Relaxed structures from a DFT study of these cases:
- a Zn vacancy near the interface of amorphous HfO2 on amorphous InGaZn4O7
- a Zn vacancy with added H near the interface of amorphous HfO2 on amorphous InGaZn4O7

They can include metastable forms and reference structures, such as a clean host or a free molecule. Learned potentials proposed many of the starting structures, and made any amorphous part.

A periodic cell (Ga11HHf40In11O157Zn43, charge -1), relaxed in r2SCAN:
263
Lattice="11 0 0 0 11 0 0 0 26.5684" pbc="T T T"
O 4.389 8.603 0.146
O 10.951 7.104 0.552
O 2.952 6.468 0.672
In 1.453 2.503 0.851
O 6.769 8.953 0.919
O 9.718 9.48 0.876
Zn 7.34 7.09 1.107
Zn 0.157 10.768 1.055
O 6.169 5.532 1.316
Zn 5.888 1.781 1.438
O 1.283 4.468 1.486
Zn 2.869 8.352 1.471
O 1.865 9.948 1.487
O 5.166 10.964 1.519
In 7.989 10.491 1.59
O 10.845 1.56 2.023
Zn 4.423 5.997 1.985
Zn 3.324 0.052 2.155
Zn 10.168 7.913 2.185
O 7.785 1.426 2.306
O 2.613 1.847 2.483
Zn 5.539 9.124 2.514
O 5.37 3.234 2.575
O 8.877 4.1 2.686
Zn 6.904 4.345 2.701
Ga 9.285 2.337 2.784
O 8.424 7.243 2.762
O 4.245 7.781 2.895
Zn 1.46 5.162 3.237
O 3.444 5.405 3.623
O 7.046 9.948 3.585
Zn 0.971 1.83 3.718
O 0.11 6.502 3.651
In 3.721 3.2 3.758
O 10.262 9.16 3.918
O 3.992 10.562 4.004
In 9.017 5.71 4.108
Zn 5.787 0.218 4.395
O 9.95 1.849 4.517
O 1.703 3.512 4.458
Zn 8.226 8.729 4.506
O 7.056 4.873 4.625
Ga 3.608 7.027 4.631
O 2.19 8.346 4.573
Ga 0.403 7.94 4.781
Zn 10.163 10.913 4.773
O 5.028 2.034 5.022
O 1.27 0.291 5.085
Ga 2.739 10.025 5.167
Zn 6.363 3.34 5.478
O 8.246 7.182 5.637
O 5.031 7.383 5.748
O 10.021 4.947 5.835
Zn 1.019 4.683 5.941
Zn 9.54 3.06 6.092
Zn 6.485 6.122 6.097
O 8.902 10.332 6.125
O 2.367 6.086 6.255
O 6.018 10.838 6.402
Ga 1.171 1.347 6.641
O 0.112 7.91 6.587
O 7.756 2.406 6.699
Zn 4.689 1.313 6.777
O 5.254 4.445 6.849
Zn 5.363 8.98 6.796
Ga 7.716 0.492 6.923
O 0.423 2.979 6.93
O 3.288 9.503 6.887
In 9.399 6.564 7.305
O 2.854 1.151 7.366
Zn 3.65 5.277 7.505
Zn 1.983 7.687 7.55
Zn 10.236 9.503 7.486
O 0.096 0.268 7.683
O 7.49 5.565 7.943
In 6.49 3.697 8.429
O 6.325 8.42 8.436
O 5.22 2.003 8.528
Ga 2.67 10.502 8.458
O 7.785 0.312 8.741
O 10.52 5.446 8.682
O 9.342 8.251 8.69
Zn 0.518 3.803 8.761
O 3.45 6.93 8.843
O 2.49 4.154 8.896
O 1.496 9.113 8.876
Zn 3.285 2.39 9.212
Ga 0.191 0.832 9.449
Zn 4.585 8.41 9.512
Zn 5.803 0.501 9.593
In 6.635 6.513 9.617
O 4.19 10.311 9.596
O 2.01 0.825 9.786
O 10.515 2.474 9.82
In 7.894 9.365 9.778
O 5.213 4.931 9.999
O 10.179 10.638 10.346
Zn 8.266 1.465 10.388
O 7.302 3.186 10.404
In 3.114 5.59 10.438
Ga 10.149 5.985 10.373
In 0.433 8.949 10.695
O 8.324 6.148 10.867
O 5.868 7.934 10.933
O 4.023 2.139 11.045
O 0.559 6.942 11.008
O 6.974 10.99 11.063
Zn 5.498 3.427 11.337
In 3.342 0.043 11.54
Zn 8.374 4.313 11.639
O 10.358 4.582 11.643
O 8.898 8.831 11.565
Zn 10.751 2.684 11.779
O 1.603 10.035 12.048
O 2.273 4.617 12.088
O 9.083 1.596 12.249
O 3.632 6.895 12.22
Zn 9.393 10.615 12.189
Zn 2.719 2.698 12.423
H 2.749 7.209 12.603
Zn 8.22 7.387 12.576
O 4.738 9.836 12.603
Ga 5.096 8.019 12.671
Zn 0.572 5.648 12.858
Zn 6.437 10.788 12.91
O 0.983 1.948 13.032
O 5.149 4.032 13.161
O 3.696 1.029 13.481
O 6.489 7.03 13.46
O 8.178 4.125 13.567
Zn 3.49 5.115 13.639
O 1.491 7.252 13.624
Zn 1.031 10.976 13.726
O 6.549 1.621 13.761
Ga 8.275 2.286 13.819
O 9.567 6.716 13.846
O 10.21 10.03 13.853
Zn 6.471 5.086 14.029
Zn 10.82 8.18 14.16
O 7.17 9.595 14.285
O 2.979 3.279 14.441
O 10.96 4.369 14.616
Zn 4.076 10.339 14.597
Hf 4.831 2.272 14.666
O 4.513 8.284 14.688
Hf 1.149 2.813 15.016
O 2.181 9.872 14.964
O 9.288 1.542 15.154
Hf 9.318 5.316 15.32
Hf 2.523 7.797 15.314
O 3.123 5.854 15.427
Hf 8.756 10.342 15.353
Hf 6.516 7.868 15.529
O 7.289 5.929 15.627
O 0.936 1 15.695
O 4.793 0.741 16.025
O 5.164 3.838 15.998
O 0.609 7.912 16.056
O 8.463 8.373 16.126
O 8.246 3.804 16.237
O 7.564 0.462 16.565
O 10.275 10.02 16.591
O 1.872 3.425 16.857
Hf 1.323 10.352 16.887
O 5.359 6.563 17.009
O 5.857 9.117 17.001
Hf 3.441 4.727 17.086
O 9.822 6.046 17.136
Hf 8.767 2.091 17.188
O 2.865 8.766 17.181
Hf 6.63 4.721 17.367
Hf 10.116 8.058 17.419
Hf 5.856 0.081 17.665
O 1.993 0.74 18.119
O 10.265 3.529 18.068
Hf 4.44 7.941 18.165
O 10.159 1.035 18.294
O 7.256 2.836 18.302
O 2.994 6.228 18.37
Hf 0.93 2.339 18.52
O 4.899 4.252 18.485
O 0.351 9.389 18.62
O 7.684 5.822 18.752
O 8.776 8.652 18.917
O 7.471 0.244 19.033
O 4.706 9.892 18.954
O 5.101 1.494 19.218
Hf 9.574 5.126 19.184
O 2.299 3.782 19.317
O 0.3 6.837 19.341
Hf 9.354 10.604 19.556
O 5.619 7.432 19.821
Hf 4.19 3.228 20.081
Hf 1.843 5.663 20.119
Hf 7.2 1.974 20.297
Hf 7.655 7.681 20.278
O 8.641 3.629 20.365
Hf 1.056 8.755 20.362
O 0.612 1.987 20.519
O 2.385 10.3 20.567
Hf 4.347 10.96 20.559
O 2.731 7.571 20.667
O 8.972 1.111 20.842
O 10.929 4.67 20.75
O 8.971 6.399 20.944
O 10.866 10.325 21.044
O 5.901 3.4 21.113
O 3.331 1.659 21.187
O 3.611 5.03 21.207
O 8.34 9.503 21.288
O 6.154 0.511 21.438
Hf 9.993 2.734 21.568
Hf 4.688 7.344 21.66
Hf 1.575 0.71 21.832
O 4.703 9.424 21.886
O 10.953 7.968 22.062
O 6.703 7.965 22.155
O 1.405 5.916 22.327
Hf 10.214 5.886 22.476
O 7.875 2.524 22.676
O 5.76 5.862 22.655
Hf 6.586 10.021 22.707
Hf 9.88 9.847 22.842
O 10.836 1.141 22.945
O 1.756 3.253 22.967
Hf 6.551 4.044 22.975
O 1.623 9.716 23.01
O 10.311 3.924 23.208
Hf 2.978 4.679 23.152
O 3.576 7.251 23.369
Hf 1.549 7.701 23.447
O 8.284 5.465 23.45
O 4.634 3.464 23.637
O 8.278 10.866 23.559
O 2.352 0.984 23.788
O 8.839 8.24 23.774
Hf 7.103 7.059 24.09
O 5.725 0.58 24.237
Hf 0.548 2.458 24.48
O 10.972 6.712 24.478
O 6.053 8.872 24.507
Hf 7.762 1.484 24.659
O 10.768 9.665 24.742
Hf 4.06 1.866 24.855
Zn 9.143 4.12 24.901
O 2.473 5.649 24.881
O 7.183 3.557 24.98
Hf 1.832 10.417 25.005
O 9.548 2.079 25.11
O 5.596 6.1 25.261
O 2.149 8.397 25.275
Hf 3.909 7.148 25.484
O 2.398 2.889 25.599
Hf 9.851 8.081 25.641
O 10.99 4.091 25.747
O 3.66 0.006 25.761
O 8.184 6.99 25.908
O 0.812 0.866 26.057
Hf 5.559 10.167 26.065
O 7.294 0.36 26.315
Zn 5.906 4.382 26.269
O 5.11 2.582 26.38
Hf 1.095 5.631 26.414

A periodic cell (Ga11HHf40In11O157Zn43, net moment 1 μB), relaxed in r2SCAN:
263
Lattice="11 0 0 0 11 0 0 0 26.5684" pbc="T T T"
O 4.384 8.603 0.128
O 10.941 7.097 0.553
O 2.941 6.474 0.671
In 1.413 2.511 0.858
O 6.74 8.956 0.941
O 9.704 9.47 0.887
Zn 0.122 10.777 1.048
Zn 7.334 7.106 1.124
O 6.159 5.551 1.332
Zn 5.918 1.774 1.44
O 1.869 9.974 1.362
O 1.271 4.477 1.485
Zn 2.858 8.365 1.459
O 5.154 10.985 1.497
In 7.983 10.475 1.614
O 10.823 1.554 2.026
Zn 4.41 6.02 1.992
Zn 3.307 0.065 2.124
Zn 10.165 7.908 2.189
O 7.773 1.422 2.313
O 2.591 1.849 2.479
O 5.351 3.236 2.534
Zn 5.511 9.14 2.537
O 8.864 4.108 2.67
Zn 6.889 4.349 2.712
Ga 9.27 2.346 2.789
O 8.415 7.253 2.775
O 4.207 7.8 2.886
Zn 1.453 5.179 3.23
O 3.443 5.409 3.618
O 0.104 6.527 3.635
O 7.031 9.952 3.592
Zn 0.958 1.843 3.731
In 3.71 3.205 3.743
O 10.253 9.185 3.913
O 3.982 10.569 3.975
In 9.018 5.709 4.109
Zn 5.774 0.238 4.394
O 1.698 3.531 4.44
O 9.945 1.868 4.518
Zn 8.214 8.721 4.495
O 7.059 4.872 4.617
Ga 3.591 7.026 4.642
O 2.178 8.361 4.575
Ga 0.39 7.96 4.775
Zn 10.151 10.935 4.764
O 5.012 2.054 5.02
O 1.277 0.308 5.105
Ga 2.741 10.036 5.162
Zn 6.362 3.348 5.494
O 8.257 7.193 5.646
O 5.048 7.394 5.705
O 10.04 4.96 5.82
Zn 1.036 4.7 5.928
Zn 9.559 3.077 6.113
Zn 6.498 6.133 6.104
O 8.907 10.361 6.134
O 2.394 6.102 6.251
O 6.016 10.858 6.384
O 0.093 7.925 6.579
Ga 1.185 1.357 6.665
O 7.77 2.414 6.719
Zn 4.675 1.315 6.781
O 5.304 4.47 6.85
Zn 5.37 8.99 6.754
Ga 7.706 0.498 6.946
O 0.456 3.002 6.918
O 3.306 9.523 6.878
In 9.429 6.584 7.305
O 2.851 1.158 7.436
Zn 10.242 9.556 7.445
Zn 3.693 5.285 7.514
Zn 2.008 7.686 7.542
O 0.099 0.317 7.726
O 7.555 5.561 7.925
O 6.359 8.377 8.348
In 6.551 3.677 8.419
O 5.243 2.008 8.514
Ga 2.676 10.474 8.482
O 10.538 5.424 8.648
Zn 0.643 3.844 8.739
O 7.747 0.279 8.76
O 3.503 6.941 8.825
O 9.425 8.336 8.765
O 1.455 9.107 8.823
O 2.587 4.175 8.891
Zn 3.326 2.392 9.231
Ga 0.246 0.891 9.488
Zn 4.649 8.396 9.464
Zn 5.79 0.53 9.621
In 6.67 6.474 9.594
O 4.214 10.28 9.593
In 7.774 9.329 9.81
O 2.051 0.748 9.882
O 10.697 2.565 9.862
O 5.298 4.886 9.946
Zn 8.272 1.4 10.426
O 7.36 3.147 10.397
Ga 10.157 5.852 10.363
In 0.063 8.847 10.414
O 10.169 10.771 10.392
In 3.224 5.618 10.468
O 8.344 6.105 10.857
O 0.519 6.926 10.927
O 6.051 8.026 10.863
O 4.065 2.118 11.047
O 6.956 10.977 11.098
Zn 5.552 3.408 11.328
In 3.355 0.008 11.546
O 8.979 8.829 11.522
Zn 8.386 4.275 11.674
O 10.369 4.591 11.732
Zn 10.803 2.712 11.832
O 2.235 4.583 12.029
O 1.564 9.803 11.974
O 3.91 6.642 12.187
Zn 9.407 10.632 12.213
O 9.11 1.624 12.264
Zn 2.75 2.704 12.419
Zn 8.276 7.367 12.537
H 1.779 8.983 12.475
Ga 5.126 7.931 12.58
O 4.707 9.746 12.564
Zn 0.731 5.823 12.68
Zn 6.386 10.755 12.933
O 1.026 1.89 13.059
O 5.208 3.969 13.155
O 6.552 7.051 13.443
O 3.725 0.978 13.466
Zn 3.55 5.197 13.518
O 8.181 4.118 13.599
O 1.439 7.435 13.554
Zn 0.951 0.053 13.848
O 6.565 1.582 13.774
Ga 8.277 2.277 13.83
O 9.553 6.713 13.866
O 10.202 10.056 13.869
Zn 6.474 5.106 14.005
Zn 10.751 8.184 14.229
O 7.17 9.596 14.298
O 3.026 3.298 14.397
Hf 4.851 2.274 14.65
Zn 4.09 10.317 14.623
O 10.928 4.287 14.732
O 4.525 8.294 14.716
O 2.15 9.909 14.926
Hf 1.214 2.844 15.053
O 9.267 1.514 15.168
Hf 2.518 7.802 15.223
Hf 9.321 5.304 15.317
O 3.084 5.861 15.351
Hf 8.745 10.342 15.38
Hf 6.519 7.869 15.503
O 7.267 5.928 15.639
O 0.931 1.052 15.78
O 4.798 0.726 16.022
O 5.192 3.826 15.991
O 0.628 7.877 16.072
O 8.468 8.37 16.136
O 8.24 3.808 16.261
O 7.57 0.446 16.609
O 10.301 10.007 16.578
O 1.953 3.44 16.887
Hf 1.342 10.339 16.907
Hf 3.494 4.79 17.021
O 5.291 6.504 17
O 5.872 9.081 17.021
O 2.875 8.78 17.128
Hf 8.785 2.092 17.181
O 9.804 6.034 17.158
Hf 6.631 4.71 17.365
Hf 10.126 8.041 17.413
Hf 5.843 0.055 17.664
O 10.276 3.515 18.09
Hf 4.415 7.933 18.137
O 2.005 0.715 18.164
O 10.143 1.016 18.317
O 7.256 2.807 18.301
O 2.971 6.216 18.373
Hf 0.945 2.325 18.521
O 4.888 4.234 18.481
O 0.374 9.367 18.61
O 7.672 5.829 18.78
O 8.8 8.629 18.938
O 4.671 9.879 18.946
O 7.439 0.194 19.065
O 5.094 1.479 19.225
Hf 9.574 5.114 19.188
O 2.264 3.743 19.398
O 0.283 6.815 19.359
Hf 9.332 10.593 19.566
O 5.601 7.419 19.803
Hf 4.173 3.212 20.062
Hf 1.84 5.646 20.113
Hf 7.644 7.629 20.246
Hf 7.181 1.951 20.265
O 8.617 3.61 20.376
Hf 1.044 8.733 20.357
O 0.591 1.961 20.528
O 2.377 10.271 20.595
Hf 4.337 10.941 20.561
O 2.715 7.561 20.679
O 10.911 4.655 20.765
O 8.94 1.096 20.863
O 8.949 6.367 20.984
O 10.853 10.307 21.048
O 5.89 3.369 21.118
O 3.321 1.635 21.197
O 3.633 5.052 21.199
O 8.328 9.485 21.306
O 6.142 0.499 21.451
Hf 9.978 2.715 21.564
Hf 4.682 7.315 21.636
Hf 1.562 0.69 21.827
O 4.71 9.394 21.878
O 6.701 7.922 22.135
O 10.952 7.949 22.065
O 1.403 5.898 22.329
Hf 10.229 5.869 22.479
O 7.891 2.518 22.738
O 5.769 5.839 22.664
Hf 6.613 9.975 22.658
Hf 9.892 9.805 22.846
O 10.835 1.143 22.966
O 1.797 3.259 23.008
Hf 6.525 4.011 22.953
O 1.582 9.715 23.041
Hf 3.005 4.705 23.146
O 10.334 3.904 23.209
O 3.577 7.218 23.364
Hf 1.554 7.693 23.44
O 8.277 5.389 23.529
O 4.637 3.452 23.639
O 8.283 10.821 23.578
O 2.353 0.968 23.797
O 8.856 8.178 23.754
Hf 7.098 7.047 24.085
O 5.729 0.605 24.258
Hf 0.572 2.458 24.476
O 10.987 6.696 24.488
O 6.078 8.87 24.491
Hf 7.745 1.423 24.656
Hf 4.031 1.837 24.804
O 10.743 9.657 24.77
Zn 9.132 4.073 24.863
O 2.488 5.624 24.893
O 7.137 3.5 25.027
Hf 1.813 10.403 25.041
O 9.521 2.127 25.131
O 5.595 6.095 25.263
O 2.146 8.381 25.269
Hf 3.9 7.138 25.485
O 2.443 2.853 25.643
Hf 9.844 8.06 25.646
O 0.013 4.071 25.743
O 3.665 0.008 25.754
O 8.158 7.005 25.918
O 0.776 0.88 26.039
Hf 5.561 10.154 26.062
O 7.304 0.335 26.328
Zn 5.912 4.433 26.291
O 5.191 2.615 26.357
Hf 1.093 5.633 26.409

A periodic cell (Ga11HHf40In11O157Zn43, net moment 1 μB), relaxed in r2SCAN:
263
Lattice="11 0 0 0 11 0 0 0 26.5684" pbc="T T T"
O 4.39 8.604 0.131
O 10.946 7.105 0.552
O 2.95 6.465 0.665
In 1.442 2.51 0.857
O 6.753 8.951 0.936
O 9.709 9.478 0.887
Zn 7.334 7.093 1.119
Zn 0.136 10.778 1.056
O 6.162 5.533 1.319
O 1.875 9.966 1.391
Zn 5.89 1.783 1.451
O 1.275 4.473 1.483
Zn 2.868 8.358 1.464
O 5.168 10.971 1.515
In 7.981 10.485 1.61
O 10.833 1.561 2.027
Zn 4.414 5.998 1.991
Zn 3.317 0.055 2.137
Zn 10.154 7.905 2.193
O 7.774 1.426 2.309
O 2.605 1.846 2.481
Zn 5.527 9.121 2.538
O 5.357 3.24 2.571
O 8.867 4.101 2.692
Zn 6.896 4.349 2.712
Ga 9.273 2.338 2.796
O 8.411 7.238 2.768
O 4.221 7.783 2.887
Zn 1.443 5.163 3.237
O 3.432 5.402 3.62
O 0.096 6.506 3.648
O 7.035 9.947 3.597
Zn 0.96 1.83 3.721
In 3.708 3.202 3.762
O 10.251 9.165 3.922
O 3.98 10.555 3.987
In 9.008 5.711 4.12
Zn 5.77 0.226 4.395
O 9.94 1.849 4.527
O 1.69 3.515 4.452
Zn 8.217 8.744 4.542
O 7.047 4.868 4.63
Ga 3.589 7.016 4.641
O 2.177 8.344 4.569
Ga 0.39 7.942 4.782
Zn 10.156 10.916 4.784
O 5.013 2.039 5.027
O 1.268 0.293 5.083
Ga 2.732 10.021 5.163
Zn 6.356 3.339 5.494
O 8.241 7.182 5.652
O 5.033 7.381 5.722
O 10.019 4.948 5.841
Zn 1.018 4.689 5.941
Zn 9.54 3.061 6.11
Zn 6.481 6.12 6.109
O 8.888 10.321 6.131
O 2.376 6.083 6.264
O 6 10.84 6.394
Ga 1.172 1.355 6.637
O 0.098 7.907 6.587
O 7.751 2.396 6.715
Zn 4.676 1.313 6.786
Zn 5.354 8.976 6.766
Ga 7.698 0.479 6.93
O 0.437 2.991 6.934
O 5.261 4.451 6.862
O 3.279 9.495 6.884
In 9.405 6.567 7.317
O 2.844 1.14 7.381
Zn 3.651 5.27 7.544
Zn 10.238 9.508 7.487
Zn 1.972 7.674 7.559
O 0.08 0.285 7.671
O 7.517 5.544 7.943
In 6.499 3.676 8.431
O 6.327 8.379 8.383
O 5.2 1.996 8.544
Ga 2.655 10.482 8.456
O 7.731 0.277 8.747
O 10.561 5.472 8.685
O 9.367 8.271 8.733
Zn 0.567 3.829 8.763
O 2.527 4.168 8.939
O 3.451 6.933 8.854
O 1.444 9.114 8.857
Zn 3.284 2.386 9.235
Ga 0.194 0.853 9.431
Zn 4.609 8.393 9.473
Zn 5.782 0.493 9.61
In 6.642 6.487 9.604
O 4.176 10.283 9.602
O 2.009 0.803 9.802
O 10.559 2.504 9.806
In 7.837 9.328 9.796
O 5.249 4.906 9.986
O 10.128 10.718 10.341
Zn 8.269 1.411 10.387
O 7.304 3.136 10.4
Ga 10.159 5.949 10.386
In 3.148 5.63 10.505
In 0.269 8.928 10.62
O 8.325 6.125 10.867
O 5.977 8.014 10.89
O 4.021 2.102 11.077
O 0.527 6.941 11.065
O 6.961 10.96 11.083
Zn 5.505 3.409 11.336
O 8.969 8.821 11.549
In 3.28 10.975 11.522
Zn 8.355 4.274 11.627
O 10.324 4.536 11.636
Zn 10.757 2.647 11.763
O 1.553 9.922 12.025
O 2.206 4.574 12.088
O 3.784 6.717 12.241
Zn 9.385 10.625 12.197
O 9.075 1.596 12.257
Zn 2.721 2.691 12.414
Zn 8.253 7.37 12.545
Ga 5.097 7.935 12.594
O 4.716 9.782 12.611
H 1.855 7.625 12.788
Zn 0.525 5.541 12.874
Zn 6.429 10.758 12.919
O 0.991 1.903 13.018
O 5.171 3.99 13.171
O 3.666 0.96 13.492
O 6.527 7.059 13.457
O 8.177 4.117 13.57
Zn 3.516 5.199 13.551
O 1.438 7.289 13.598
Zn 1.029 10.934 13.698
O 6.544 1.594 13.773
Ga 8.267 2.278 13.824
O 9.584 6.684 13.833
O 10.194 10.039 13.86
Zn 6.478 5.11 13.982
Zn 10.732 8.194 14.229
O 7.178 9.605 14.311
O 2.997 3.246 14.388
O 10.969 4.362 14.602
Zn 4.089 10.296 14.572
Hf 4.842 2.28 14.673
O 4.523 8.297 14.745
Hf 1.162 2.799 14.994
O 2.173 9.835 14.953
O 9.288 1.542 15.164
Hf 9.31 5.301 15.321
O 3.086 5.832 15.398
Hf 2.578 7.796 15.405
Hf 8.766 10.343 15.377
Hf 6.54 7.873 15.525
O 7.283 5.923 15.619
O 0.948 0.994 15.685
O 4.794 0.7 15.999
O 5.149 3.805 16.014
O 0.619 7.812 16.017
O 8.495 8.358 16.122
O 8.239 3.799 16.237
O 7.573 0.457 16.585
O 10.324 9.977 16.57
O 1.883 3.417 16.827
Hf 1.344 10.379 16.892
O 5.343 6.548 17.001
O 5.893 9.096 17.035
Hf 3.438 4.73 17.08
O 9.814 6.027 17.139
Hf 8.772 2.094 17.194
O 2.881 8.769 17.186
Hf 6.629 4.722 17.368
Hf 10.16 8.031 17.434
Hf 5.856 0.072 17.666
O 2.014 0.76 18.121
O 10.263 3.518 18.07
Hf 4.47 7.93 18.186
O 10.17 1.013 18.28
O 7.257 2.837 18.305
O 2.988 6.243 18.352
Hf 0.932 2.348 18.52
O 4.898 4.264 18.487
O 0.408 9.376 18.601
O 7.68 5.824 18.751
O 8.811 8.648 18.919
O 7.464 0.237 19.044
O 4.697 9.894 18.954
O 5.101 1.496 19.214
Hf 9.57 5.125 19.185
O 2.3 3.797 19.29
O 0.288 6.834 19.312
Hf 9.347 10.609 19.563
O 5.632 7.428 19.824
Hf 4.188 3.234 20.075
Hf 1.838 5.67 20.11
Hf 7.197 1.978 20.293
Hf 7.669 7.685 20.278
O 8.64 3.634 20.367
Hf 1.07 8.771 20.364
O 0.615 1.993 20.516
O 2.391 10.309 20.585
Hf 4.352 10.969 20.562
O 10.935 4.676 20.744
O 2.737 7.574 20.657
O 8.97 1.121 20.839
O 8.969 6.395 20.953
O 10.867 10.332 21.038
O 5.898 3.403 21.111
O 3.332 1.668 21.187
O 3.604 5.027 21.2
O 8.344 9.508 21.287
O 6.156 0.519 21.443
Hf 9.995 2.74 21.566
Hf 4.694 7.351 21.665
Hf 1.577 0.723 21.841
O 4.713 9.426 21.884
O 10.96 7.97 22.053
O 6.712 7.965 22.152
O 1.407 5.919 22.321
Hf 10.22 5.895 22.482
O 7.879 2.533 22.684
O 5.767 5.866 22.651
Hf 6.604 10.019 22.697
O 10.836 1.152 22.948
Hf 9.903 9.844 22.85
O 1.758 3.245 22.965
Hf 6.541 4.043 22.97
O 1.593 9.726 23.026
Hf 2.973 4.68 23.146
O 10.32 3.932 23.203
O 3.579 7.255 23.366
Hf 1.552 7.704 23.448
O 8.286 5.452 23.476
O 4.631 3.468 23.637
O 8.292 10.866 23.557
O 2.357 0.981 23.799
O 8.853 8.232 23.766
Hf 7.107 7.067 24.095
O 5.735 0.596 24.239
Hf 0.555 2.463 24.485
O 10.973 6.718 24.475
O 6.072 8.884 24.5
Hf 7.751 1.467 24.662
O 10.758 9.678 24.764
Hf 4.058 1.867 24.851
Zn 9.137 4.109 24.882
O 2.467 5.65 24.871
O 7.175 3.547 24.987
Hf 1.831 10.419 25.035
O 9.539 2.107 25.11
O 5.6 6.101 25.257
O 2.149 8.395 25.273
Hf 3.906 7.141 25.484
O 2.41 2.892 25.608
Hf 9.85 8.087 25.65
O 10.993 4.094 25.737
O 3.671 0.017 25.762
O 8.172 7.012 25.915
O 0.798 0.885 26.052
Hf 5.564 10.165 26.069
O 7.309 0.344 26.314
Zn 5.913 4.397 26.275
O 5.139 2.591 26.38
Hf 1.093 5.636 26.412
